Relaxed structures from a DFT study of these cases:
- Ru on Ti's site in Al3Ti (I4/mmm)
- Ru on Al's site in Al3Ti (I4/mmm)

They can include metastable forms and reference structures, such as a clean host or a free molecule. Learned potentials proposed many of the starting structures, and made any amorphous part.

A periodic cell (Al192RuTi63), relaxed in r2SCAN:
256
Lattice="0 0 17.1116 0 15.3065 8.5558 -15.3065 0 8.5558" pbc="T T T"
Ru 0 0 0
Al -1.916 0 2.143
Al 0 1.916 2.143
Al -7.653 0 4.278
Al -3.827 0 4.288
Al 0 0 4.284
Ti -1.906 1.906 4.262
Al -3.822 3.822 4.272
Al 0 3.827 4.288
Al 0 7.653 4.278
Al -9.561 0 6.421
Al -5.738 0 6.416
Al -1.912 0 6.413
Al -7.651 1.914 6.418
Al -3.824 1.913 6.413
Al 0 1.912 6.413
Al -5.738 3.826 6.414
Al -1.913 3.824 6.413
Al -3.826 5.738 6.414
Al 0 5.738 6.416
Al -1.914 7.651 6.418
Al 0 9.561 6.421
Ti -11.468 0 8.556
Ti -7.645 0 8.556
Ti -3.824 0 8.556
Ti 0 0 8.556
Al -13.427 1.88 8.556
Al -9.564 1.914 8.556
Al -5.736 1.913 8.556
Al -1.911 1.911 8.556
Ti -11.491 3.815 8.556
Ti -7.65 3.826 8.556
Ti -3.823 3.823 8.556
Ti 0 3.824 8.556
Al -9.569 5.738 8.556
Al -5.739 5.739 8.556
Al -1.913 5.736 8.556
Ti -3.826 7.65 8.556
Ti 0 7.645 8.556
Ti -7.653 7.653 8.556
Al -5.738 9.569 8.556
Al -1.914 9.564 8.556
Ti -3.815 11.491 8.556
Ti 0 11.468 8.556
Al -1.88 13.427 8.556
Al -13.39 0 10.699
Al -9.561 0 10.691
Al -5.738 0 10.696
Al -1.912 0 10.699
Al -11.486 1.909 10.682
Al -7.651 1.914 10.694
Al -3.824 1.913 10.698
Al 0 1.912 10.699
Al -13.397 3.82 10.682
Al -9.566 3.826 10.691
Al -5.738 3.826 10.697
Al -1.913 3.824 10.698
Al -11.48 5.741 10.691
Al -7.653 5.739 10.695
Al -3.826 5.738 10.697
Al 0 5.738 10.696
Al -9.568 7.654 10.695
Al -5.739 7.653 10.695
Al -1.914 7.651 10.694
Al -7.654 9.568 10.695
Al -3.826 9.566 10.691
Al 0 9.561 10.691
Al -5.741 11.48 10.691
Al -1.909 11.486 10.682
Al -3.82 13.397 10.682
Al 0 13.39 10.699
Al -11.48 0 12.843
Al -7.653 0 12.834
Al -3.827 0 12.824
Al 0 0 12.828
Ti -13.4 1.906 12.818
Ti -9.569 1.912 12.829
Ti -5.738 1.912 12.838
Ti -1.906 1.906 12.849
Al -11.485 3.822 12.828
Al -7.653 3.825 12.834
Al -3.822 3.822 12.84
Al 0 3.827 12.824
Ti -13.394 5.738 12.829
Ti -9.569 5.737 12.831
Ti -5.737 5.737 12.836
Ti -1.912 5.738 12.838
Al -11.481 7.653 12.834
Al -7.653 7.653 12.834
Al -3.825 7.653 12.834
Al 0 7.653 12.834
Ti -13.394 9.569 12.838
Ti -9.569 9.569 12.836
Ti -5.737 9.569 12.831
Ti -1.912 9.569 12.829
Al -11.485 11.485 12.84
Al -7.653 11.481 12.834
Al -3.822 11.485 12.828
Al 0 11.48 12.843
Ti -9.569 13.394 12.838
Ti -5.738 13.394 12.829
Ti -1.906 13.4 12.818
Al -13.395 0 14.968
Al -9.569 0 14.972
Al -5.745 0 14.977
Al -1.916 0 14.969
Al -11.483 1.913 14.969
Al -7.655 1.914 14.973
Al -3.82 1.909 14.985
Al 0 1.916 14.969
Al -13.394 3.824 14.969
Al -9.569 3.826 14.97
Al -5.741 3.826 14.977
Al -1.909 3.82 14.985
Al -11.48 5.738 14.97
Al -7.654 5.739 14.973
Al -3.826 5.741 14.977
Al 0 5.745 14.977
Al -13.393 7.651 14.973
Al -9.568 7.653 14.973
Al -5.739 7.654 14.973
Al -1.914 7.655 14.973
Al -11.48 9.566 14.977
Al -7.653 9.568 14.973
Al -3.826 9.569 14.97
Al 0 9.569 14.972
Al -13.397 11.486 14.985
Al -9.566 11.48 14.977
Al -5.738 11.48 14.97
Al -1.913 11.483 14.969
Al -11.486 13.397 14.985
Al -7.651 13.393 14.973
Al -3.824 13.394 14.969
Al 0 13.395 14.968
Ti -11.482 0 17.112
Ti -7.662 0 17.112
Ti -3.838 0 17.112
Al -13.395 1.911 17.112
Al -9.57 1.913 17.112
Al -5.743 1.914 17.112
Al -1.88 1.88 17.112
Ti -11.483 3.823 17.112
Ti -7.656 3.826 17.112
Ti -3.815 3.815 17.112
Ti 0 3.838 17.112
Al -13.393 5.736 17.112
Al -9.568 5.739 17.112
Al -5.738 5.738 17.112
Al -1.914 5.743 17.112
Ti -11.481 7.65 17.112
Ti -7.653 7.653 17.112
Ti -3.826 7.656 17.112
Ti 0 7.662 17.112
Al -13.393 9.564 17.112
Al -9.569 9.569 17.112
Al -5.739 9.568 17.112
Al -1.913 9.57 17.112
Ti -11.491 11.491 17.112
Ti -7.65 11.481 17.112
Ti -3.823 11.483 17.112
Ti 0 11.482 17.112
Al -13.427 13.427 17.112
Al -9.564 13.393 17.112
Al -5.736 13.393 17.112
Al -1.911 13.395 17.112
Al -5.745 0 19.246
Al -7.655 1.914 19.25
Al -3.82 1.909 19.238
Al -5.741 3.826 19.246
Al -1.909 3.82 19.238
Al -3.826 5.741 19.246
Al 0 5.745 19.246
Al -13.393 7.651 19.25
Al -1.914 7.655 19.25
Al -11.48 9.566 19.246
Al -13.397 11.486 19.238
Al -9.566 11.48 19.246
Al -11.486 13.397 19.238
Al -7.651 13.393 19.25
Al -13.395 0 19.255
Al -9.569 0 19.252
Al -11.483 1.913 19.254
Al -13.394 3.824 19.254
Al -9.569 3.826 19.253
Al -11.48 5.738 19.253
Al -7.654 5.739 19.25
Al -9.568 7.653 19.25
Al -5.739 7.654 19.25
Al -7.653 9.568 19.25
Al -3.826 9.569 19.253
Al 0 9.569 19.252
Al -5.738 11.48 19.253
Al -1.913 11.483 19.254
Al -3.824 13.394 19.254
Al 0 13.395 19.255
Al -11.48 0 21.38
Ti -13.4 1.906 21.405
Ti -9.569 1.912 21.394
Ti -5.738 1.912 21.385
Al -11.485 3.822 21.395
Al -7.653 3.825 21.39
Ti -13.394 5.738 21.394
Ti -9.569 5.737 21.392
Ti -5.737 5.737 21.387
Ti -1.912 5.738 21.385
Al -11.481 7.653 21.39
Al -7.653 7.653 21.39
Al -3.825 7.653 21.39
Ti -13.394 9.569 21.385
Ti -9.569 9.569 21.387
Ti -5.737 9.569 21.392
Ti -1.912 9.569 21.394
Al -11.485 11.485 21.384
Al -7.653 11.481 21.39
Al -3.822 11.485 21.395
Al 0 11.48 21.38
Ti -13.4 13.4 21.374
Ti -9.569 13.394 21.385
Ti -5.738 13.394 21.394
Ti -1.906 13.4 21.405
Al -13.39 0 23.524
Al -11.486 1.909 23.541
Al -13.397 3.82 23.541
Al -9.566 3.826 23.533
Al -11.48 5.741 23.533
Al -7.653 5.739 23.529
Al -13.393 7.655 23.529
Al -9.568 7.654 23.529
Al -5.739 7.653 23.529
Al -11.48 9.569 23.526
Al -7.654 9.568 23.529
Al -3.826 9.566 23.533
Al -13.394 11.483 23.525
Al -9.569 11.48 23.526
Al -5.741 11.48 23.533
Al -1.909 11.486 23.541
Al -11.483 13.394 23.525
Al -7.655 13.393 23.529
Al -3.82 13.397 23.541
Al 0 13.39 23.524
Al -13.393 5.743 25.667
Ti -11.481 7.656 25.667
Al -13.393 9.57 25.667
Al -9.568 9.568 25.667
Ti -11.483 11.483 25.667
Ti -7.656 11.481 25.667
Al -13.395 13.395 25.667
Al -9.57 13.393 25.667
Al -5.743 13.393 25.667
Al -13.393 7.655 27.806
Al -11.48 9.569 27.809
Al -13.394 11.483 27.81
Al -9.569 11.48 27.809
Al -11.483 13.394 27.81
Al -7.655 13.393 27.806
Ti -13.4 13.4 29.961

A periodic cell (Al191RuTi64), relaxed in r2SCAN:
256
Lattice="0 0 17.1116 0 15.3065 8.5558 -15.3065 0 8.5558" pbc="T T T"
Al -0.003 1.915 2.13
Ti -5.736 1.909 4.273
Ti -1.913 1.906 4.266
Al -3.824 3.824 4.279
Al -0.002 3.824 4.279
Ti -1.913 5.74 4.278
Al -9.563 0.001 6.417
Al -5.738 -0.001 6.413
Al -7.651 1.913 6.416
Al -3.826 1.911 6.413
Al -0.001 1.911 6.413
Al -5.739 3.824 6.416
Al -1.913 3.824 6.418
Al -3.827 5.737 6.417
Al 0.001 5.737 6.417
Al -1.913 7.648 6.418
Al -0.003 9.565 6.426
Ti -15.298 0.009 8.556
Ti -11.472 0.004 8.556
Ti -7.65 0 8.556
Ti -3.825 -0.001 8.556
Ti -0.001 -0.001 8.556
Al -13.382 1.925 8.556
Al -9.563 1.915 8.556
Al -5.739 1.912 8.556
Al -1.913 1.91 8.556
Ti -11.476 3.83 8.556
Ti -7.653 3.827 8.556
Ti -3.827 3.823 8.556
Ti 0 3.823 8.556
Al -9.567 5.74 8.556
Al -5.742 5.736 8.556
Al -1.913 5.735 8.556
Ti -7.657 7.65 8.556
Ti -3.83 7.645 8.556
Al -1.913 9.544 8.556
Al -5.751 9.555 8.556
Ti -3.835 11.471 8.556
Ru -1.913 13.393 8.556
Al -1.913 11.496 10.638
Al -3.81 13.393 10.638
Al -0.016 13.393 10.638
Al -1.913 15.29 10.638
Al -9.563 0.001 10.694
Al -5.738 -0.001 10.698
Al -11.477 1.916 10.695
Al -7.651 1.913 10.695
Al -3.826 1.911 10.698
Al -0.001 1.911 10.698
Al -13.39 3.829 10.695
Al -9.565 3.827 10.696
Al -5.739 3.824 10.695
Al -1.913 3.824 10.694
Al -11.479 5.741 10.696
Al -7.654 5.739 10.696
Al -3.827 5.737 10.694
Al 0.001 5.737 10.694
Al -1.913 7.648 10.694
Al -9.568 7.653 10.696
Al -5.743 7.651 10.695
Al -7.656 9.564 10.695
Al -3.824 9.565 10.686
Al -0.003 9.565 10.686
Al -5.741 11.483 10.686
Ti -13.397 1.909 12.829
Ti -9.567 1.913 12.834
Ti -5.736 1.909 12.838
Ti -1.913 1.906 12.845
Al -11.481 3.825 12.835
Al -7.652 3.825 12.832
Al -3.824 3.824 12.833
Al -0.002 3.824 12.833
Ti -13.394 5.74 12.834
Ti -9.567 5.74 12.834
Ti -5.739 5.74 12.834
Ti -1.913 5.74 12.834
Al -11.481 7.654 12.832
Al -7.652 7.654 12.835
Al -3.824 7.655 12.834
Al -0.002 7.655 12.834
Ti -13.397 9.57 12.838
Ti -9.567 9.567 12.834
Ti -5.736 9.57 12.829
Ti -1.913 9.574 12.822
Al -7.651 11.482 12.834
Al -3.823 11.484 12.81
Al -0.004 11.484 12.81
Ti -9.567 13.393 12.834
Ti -5.733 13.393 12.822
Ti -1.913 13.393 12.829
Al -7.651 15.304 12.834
Al -3.823 15.303 12.81
Al -0.004 15.303 12.81
Al -13.395 -0.001 14.969
Al -9.57 0.001 14.973
Al -11.482 1.913 14.972
Al -7.656 1.916 14.972
Al -3.824 1.915 14.982
Al -0.003 1.915 14.982
Al -13.394 3.824 14.972
Al -9.568 3.827 14.971
Al -5.743 3.829 14.972
Al -1.913 3.832 14.973
Al -11.479 5.739 14.971
Al -7.654 5.741 14.971
Al -3.827 5.743 14.973
Al 0.001 5.743 14.973
Al -13.39 7.651 14.972
Al -9.565 7.653 14.971
Al -5.739 7.655 14.972
Al -1.913 7.656 14.974
Al -11.477 9.564 14.972
Al -7.651 9.567 14.972
Al -3.826 9.568 14.969
Al -0.001 9.568 14.969
Al -13.392 11.483 14.982
Al -9.563 11.479 14.973
Al -5.738 11.481 14.969
Al -1.913 11.483 14.966
Al -11.475 13.393 14.973
Al -7.651 13.393 14.974
Al -3.824 13.393 14.966
Al -0.003 13.393 14.966
Al -1.913 15.304 14.966
Ti -11.483 0 17.112
Ti -7.661 0.004 17.112
Ti -3.835 0.009 17.112
Al -13.394 1.912 17.112
Al -9.57 1.915 17.112
Al -5.751 1.925 17.112
Al -1.913 1.936 17.112
Ti -11.48 3.827 17.112
Ti -7.657 3.83 17.112
Ti -3.83 3.835 17.112
Al -13.391 5.736 17.112
Al -9.567 5.74 17.112
Al -5.742 5.744 17.112
Al -1.913 5.745 17.112
Ti -15.303 7.645 17.112
Ti -11.476 7.65 17.112
Ti -7.653 7.653 17.112
Ti -3.827 7.657 17.112
Ti 0 7.657 17.112
Al -13.382 9.555 17.112
Al -9.563 9.565 17.112
Al -5.739 9.567 17.112
Al -1.913 9.569 17.112
Ti -15.298 11.471 17.112
Ti -11.472 11.476 17.112
Ti -7.65 11.48 17.112
Ti -3.825 11.481 17.112
Ti -0.001 11.481 17.112
Al -13.371 13.393 17.112
Al -9.561 13.393 17.112
Al -5.737 13.393 17.112
Al -1.913 13.393 17.112
Al -3.824 1.915 19.242
Al -1.913 3.832 19.25
Al -1.913 7.656 19.25
Al -13.392 11.483 19.242
Al -11.475 13.393 19.25
Al -7.651 13.393 19.25
Al -13.392 15.304 19.242
Al -13.395 -0.001 19.254
Al -9.57 0.001 19.25
Al -11.482 1.913 19.251
Al -7.656 1.916 19.251
Al -13.394 3.824 19.251
Al -9.568 3.827 19.252
Al -5.743 3.829 19.251
Al -11.479 5.739 19.252
Al -7.654 5.741 19.252
Al -3.827 5.743 19.25
Al 0.001 5.743 19.25
Al -13.39 7.651 19.251
Al -9.565 7.653 19.252
Al -5.739 7.655 19.251
Al -11.477 9.564 19.251
Al -7.651 9.567 19.251
Al -3.826 9.568 19.254
Al -0.001 9.568 19.254
Al -9.563 11.479 19.25
Al -5.738 11.481 19.254
Al -1.913 11.483 19.257
Al -3.824 13.393 19.257
Al -0.003 13.393 19.257
Al -1.913 15.304 19.257
Ti -13.397 1.909 21.394
Ti -9.567 1.913 21.39
Al -11.481 3.825 21.388
Al -7.652 3.825 21.391
Ti -13.394 5.74 21.39
Ti -9.567 5.74 21.39
Ti -5.739 5.74 21.39
Al -11.481 7.654 21.391
Al -7.652 7.654 21.388
Al -3.824 7.655 21.389
Al -0.002 7.655 21.389
Ti -13.397 9.57 21.385
Ti -9.567 9.567 21.39
Ti -5.736 9.57 21.394
Ti -1.913 9.574 21.401
Al -11.482 11.482 21.39
Al -7.651 11.482 21.389
Al -3.823 11.484 21.413
Al -0.004 11.484 21.413
Ti -13.4 13.393 21.378
Ti -9.567 13.393 21.39
Ti -5.733 13.393 21.401
Ti -1.913 13.393 21.394
Al -11.482 15.304 21.39
Al -7.651 15.304 21.389
Al -3.823 15.303 21.413
Al -0.004 15.303 21.413
Al -11.477 1.916 23.528
Al -13.39 3.829 23.528
Al -9.565 3.827 23.527
Al -11.479 5.741 23.527
Al -7.654 5.739 23.527
Al -13.394 7.655 23.528
Al -9.568 7.653 23.527
Al -5.743 7.651 23.528
Al -11.482 9.567 23.528
Al -7.656 9.564 23.528
Al -3.824 9.565 23.537
Al -13.395 11.481 23.525
Al -9.57 11.479 23.529
Al -5.741 11.483 23.537
Al -11.482 13.393 23.529
Al -7.658 13.393 23.529
Al -5.741 15.304 23.537
Al -1.913 11.496 23.585
Al -3.81 13.393 23.585
Al -0.016 13.393 23.585
Al -1.913 15.29 23.585
Ti -15.303 3.835 25.667
Al -13.391 5.744 25.667
Ti -11.48 7.653 25.667
Al -13.394 9.567 25.667
Al -9.57 9.565 25.667
Ti -11.483 11.48 25.667
Ti -7.661 11.476 25.667
Al -13.396 13.393 25.667
Al -9.572 13.393 25.667
Al -5.763 13.393 25.667
Al -13.394 7.655 27.807
Al -11.482 9.567 27.807
Al -13.395 11.481 27.81
Al -9.57 11.479 27.806
Al -11.482 13.393 27.805
Al -7.658 13.393 27.806
Al -5.741 15.304 27.797
Al -11.482 11.482 29.945
Al -11.482 15.304 29.945
Ti -13.4 13.393 29.957
Al -13.392 15.304 32.093

A periodic cell (Al191RuTi64), relaxed in r2SCAN:
256
Lattice="0 0 17.1116 0 15.3065 8.5558 -15.3065 0 8.5558" pbc="T T T"
Al -1.913 0.004 2.129
Al 0.001 1.918 2.14
Al -7.648 -0.001 4.274
Al -3.824 -0.001 4.276
Al -0.003 -0.001 4.276
Ti -5.738 1.912 4.277
Ti -1.913 1.912 4.28
Al -3.829 3.825 4.281
Ti -1.913 5.733 4.284
Al 0 7.66 4.3
Al -9.562 0.002 6.415
Al -7.652 1.912 6.417
Al -3.826 1.909 6.419
Al 0 1.909 6.419
Al -5.742 3.822 6.418
Al -1.913 3.82 6.421
Al -3.834 5.727 6.421
Al -1.913 7.603 6.43
Al -0.017 9.583 6.417
Al -1.913 9.567 8.451
Ti -0.031 11.48 8.484
Al -13.391 1.92 8.558
Al -9.568 1.912 8.556
Al -5.739 1.908 8.559
Al -1.913 1.907 8.559
Ti -11.479 3.83 8.556
Ti -7.654 3.823 8.556
Ti -3.828 3.818 8.56
Al -9.565 5.741 8.556
Al -5.742 5.734 8.558
Al -1.913 5.725 8.567
Ti -3.827 7.639 8.554
Ti 0 7.639 8.554
Al -9.57 0 10.693
Al -11.483 1.914 10.693
Al -7.654 1.911 10.696
Al -3.827 1.908 10.703
Al 0 1.908 10.703
Al -13.393 3.83 10.697
Al -9.567 3.827 10.695
Al -5.74 3.823 10.697
Al -1.913 3.822 10.701
Al -11.479 5.743 10.696
Al -7.65 5.739 10.693
Al -3.827 5.735 10.696
Al 0.001 5.735 10.696
Al -1.913 7.649 10.685
Al -9.563 7.653 10.693
Al -5.736 7.657 10.688
Al -7.648 9.566 10.686
Al -3.806 9.558 10.672
Al -0.02 9.558 10.672
Al -5.736 11.48 10.678
Al -1.913 11.48 10.681
Al -3.806 13.401 10.672
Al -0.02 13.401 10.672
Al -11.485 -0.001 12.83
Al -7.66 0.002 12.832
Ti -13.395 1.912 12.833
Ti -9.57 1.914 12.833
Ti -5.738 1.908 12.837
Ti -1.913 1.921 12.84
Al -15.304 3.825 12.837
Al -11.481 3.828 12.834
Al -7.652 3.826 12.834
Al -3.829 3.828 12.837
Ti -13.395 5.745 12.837
Ti -9.563 5.739 12.833
Ti -5.738 5.741 12.833
Ti -1.913 5.741 12.836
Al -11.473 7.651 12.832
Al -7.648 7.654 12.83
Al -3.824 7.654 12.832
Al -0.003 7.654 12.832
Ti -13.379 9.567 12.836
Ti -9.558 9.565 12.83
Ti -5.733 9.571 12.824
Ti -1.913 9.565 12.827
Al -7.647 11.48 12.831
Al -3.819 11.48 12.82
Al -0.007 11.48 12.82
Ti -9.558 13.395 12.83
Ti -5.733 13.389 12.824
Ti -1.913 13.395 12.827
Al -9.571 0.002 14.971
Al -5.739 -0.001 14.973
Al -1.913 0.05 14.986
Al -11.481 1.912 14.973
Al -7.653 1.913 14.973
Al -3.834 1.927 14.977
Al -13.391 3.822 14.974
Al -9.567 3.827 14.973
Al -5.742 3.831 14.974
Al -1.913 3.833 14.977
Al -15.299 5.727 14.977
Al -11.48 5.74 14.973
Al -7.652 5.741 14.973
Al -3.826 5.744 14.975
Al 0 5.744 14.975
Al -13.394 7.654 14.973
Al -9.562 7.651 14.971
Al -5.737 7.656 14.973
Al -1.913 7.657 14.976
Al -11.467 9.559 14.968
Al -7.649 9.567 14.971
Al -3.824 9.569 14.973
Al -0.002 9.569 14.973
Al -13.343 11.48 14.96
Al -9.56 11.48 14.969
Al -5.736 11.48 14.969
Al -1.913 11.48 14.973
Al -11.467 13.401 14.968
Al -7.649 13.393 14.971
Al -3.824 13.391 14.973
Al -0.002 13.391 14.973
Al -5.737 15.303 14.973
Al -1.913 15.303 14.976
Ti -3.827 0.014 17.11
Ti 0 0.014 17.11
Al -13.394 1.908 17.115
Al -9.565 1.912 17.112
Al -5.742 1.92 17.114
Al -1.913 1.928 17.123
Ti -15.305 3.818 17.115
Ti -11.479 3.823 17.112
Ti -7.654 3.83 17.112
Ti -3.828 3.835 17.115
Al -13.391 5.734 17.114
Al -9.568 5.741 17.112
Al -5.739 5.746 17.115
Al -1.913 5.746 17.115
Ti -11.485 7.655 17.108
Ti -7.652 7.655 17.112
Ti -3.822 7.66 17.121
Ti -0.005 7.66 17.121
Al -13.4 9.567 17.089
Al -9.565 9.565 17.109
Al -5.739 9.569 17.113
Al -1.913 9.574 17.126
Ti -11.473 11.48 17.106
Ti -7.652 11.48 17.109
Ti -3.828 11.48 17.118
Al -13.4 13.393 17.089
Al -9.565 13.395 17.109
Al -5.739 13.391 17.113
Al -1.913 13.386 17.126
Ti -11.485 15.304 17.108
Ti -7.652 15.305 17.112
Ti -3.822 15.3 17.121
Ti -0.005 15.3 17.121
Al -9.563 0 19.249
Al -7.65 1.914 19.249
Al -11.483 5.739 19.249
Al -13.397 7.657 19.244
Al -9.57 7.653 19.249
Al -11.485 9.566 19.242
Al -7.658 9.566 19.249
Al -13.397 11.48 19.233
Al -9.571 11.48 19.244
Al -11.485 13.394 19.242
Al -7.658 13.394 19.249
Al -13.397 15.303 19.244
Al -11.479 1.911 19.252
Al -3.827 1.918 19.252
Al -13.393 3.823 19.253
Al -9.567 3.827 19.251
Al -5.74 3.83 19.253
Al -1.913 3.831 19.257
Al -7.654 5.743 19.252
Al -3.827 5.745 19.259
Al 0 5.745 19.259
Al -5.736 7.657 19.257
Al -1.913 7.657 19.268
Al -3.835 9.587 19.273
Al -5.744 11.48 19.261
Al -1.913 11.48 19.264
Al -3.835 13.373 19.273
Al -5.736 15.303 19.257
Al -1.913 15.302 19.268
Al -11.473 0.002 21.387
Ti -13.395 1.908 21.393
Ti -9.563 1.914 21.389
Al -15.304 3.828 21.392
Al -11.481 3.826 21.389
Al -7.652 3.828 21.389
Ti -13.395 5.741 21.389
Ti -9.57 5.739 21.389
Ti -5.738 5.745 21.393
Al -11.485 7.654 21.386
Al -7.66 7.651 21.387
Al -3.826 7.66 21.412
Ti -13.4 9.571 21.38
Ti -9.575 9.565 21.386
Ti -5.754 9.567 21.392
Al -11.486 11.48 21.386
Al -7.668 11.48 21.379
Ti -13.4 13.389 21.38
Ti -9.575 13.395 21.386
Ti -5.754 13.393 21.392
Al -3.826 15.299 21.412
Al 0 15.299 21.412
Ti -1.913 9.598 21.462
Al -3.826 11.48 21.494
Al -0.001 11.48 21.494
Ti -1.913 13.362 21.462
Al -13.394 -0.001 23.528
Al -15.299 1.927 23.533
Al -11.48 1.913 23.528
Al -13.391 3.831 23.53
Al -9.567 3.827 23.528
Al -11.481 5.741 23.528
Al -7.653 5.74 23.528
Al -13.396 7.656 23.528
Al -9.571 7.651 23.527
Al -5.739 7.654 23.528
Al -11.484 9.567 23.527
Al -7.666 9.559 23.524
Al -3.81 9.583 23.528
Al -13.397 11.48 23.525
Al -9.573 11.48 23.524
Al -5.79 11.48 23.516
Ru -1.913 11.48 23.528
Al -11.484 13.393 23.527
Al -7.666 13.401 23.524
Al -3.81 13.376 23.528
Al -0.017 13.376 23.528
Al -13.396 15.303 23.528
Al -5.733 9.567 25.645
Ti -3.796 11.48 25.595
Al -5.733 13.393 25.645
Al -1.913 13.392 25.563
Ti -15.305 3.835 25.671
Al -13.394 5.746 25.671
Ti -11.481 7.655 25.668
Ti -7.648 7.655 25.664
Al -13.394 9.569 25.669
Al -9.568 9.565 25.665
Ti -15.305 11.48 25.674
Ti -11.481 11.48 25.665
Ti -7.66 11.48 25.662
Al -13.394 13.391 25.669
Al -9.568 13.395 25.665
Ti -11.481 15.305 25.668
Ti -7.648 15.304 25.664
Al -13.397 7.657 27.813
Al -15.298 9.587 27.829
Al -11.475 9.566 27.805
Al -13.389 11.48 27.817
Al -9.562 11.48 27.8
Al -15.298 13.373 27.829
Al -11.475 13.394 27.805
Al -7.648 13.394 27.798
Al -13.397 15.303 27.813
Al -5.736 15.303 27.8
Al -11.465 11.48 29.934
Ti -13.379 13.393 29.947
